Relaxed crystal structures

InAsSe (Pnma), relaxed in vdW-DF3-opt2:
{"group": "Pnma", "cell": {"a": 7.492, "b": 3.924, "c": 10.872}, "sites": [["In", "4c", 0.1604, 0.25, 0.0881], ["As", "4c", 0.0101, 0.25, 0.4225], ["Se", "4c", 0.0535, 0.25, 0.8429]]}

GaAsSe (Pnma), relaxed in vdW-DF3-opt2:
{"group": "Pnma", "cell": {"a": 7.086, "b": 3.769, "c": 10.987}, "sites": [["Ga", "4c", 0.1574, 0.25, 0.0706], ["As", "4c", 0.0021, 0.25, 0.4221], ["Se", "4c", 0.0348, 0.25, 0.8515]]}

InAsS (Pnma), relaxed in vdW-DF3-opt2:
{"group": "Pnma", "cell": {"a": 7.337, "b": 3.833, "c": 10.5}, "sites": [["In", "4c", 0.1539, 0.25, 0.0967], ["As", "4c", 0.0102, 0.25, 0.4193], ["S", "4c", 0.0554, 0.25, 0.8511]]}

InSbSe (Pnma), relaxed in vdW-DF3-opt2:
{"group": "Pnma", "cell": {"a": 7.664, "b": 4.142, "c": 11.326}, "sites": [["In", "4c", 0.1492, 0.25, 0.0901], ["Sb", "4c", 0.0162, 0.25, 0.4106], ["Se", "4c", 0.0554, 0.25, 0.8524]]}

InAsTe (Pnma), relaxed in vdW-DF3-opt2:
{"group": "Pnma", "cell": {"a": 7.739, "b": 4.118, "c": 11.281}, "sites": [["In", "4c", 0.1695, 0.25, 0.0775], ["As", "4c", 0.0088, 0.25, 0.4269], ["Te", "4c", 0.0453, 0.25, 0.8304]]}

GaAsTe (Pnma), relaxed in vdW-DF3-opt2:
{"group": "Pnma", "cell": {"a": 7.268, "b": 3.99, "c": 11.229}, "sites": [["Ga", "4c", 0.167, 0.25, 0.0685], ["As", "4c", 0.0044, 0.25, 0.426], ["Te", "4c", 0.033, 0.25, 0.8393]]}

AlAsTe (Pnma), relaxed in vdW-DF3-opt2:
{"group": "Pnma", "cell": {"a": 7.197, "b": 3.976, "c": 11.485}, "sites": [["Al", "4c", 0.1668, 0.25, 0.0609], ["As", "4c", 0.0062, 0.25, 0.427], ["Te", "4c", 0.0271, 0.25, 0.8418]]}
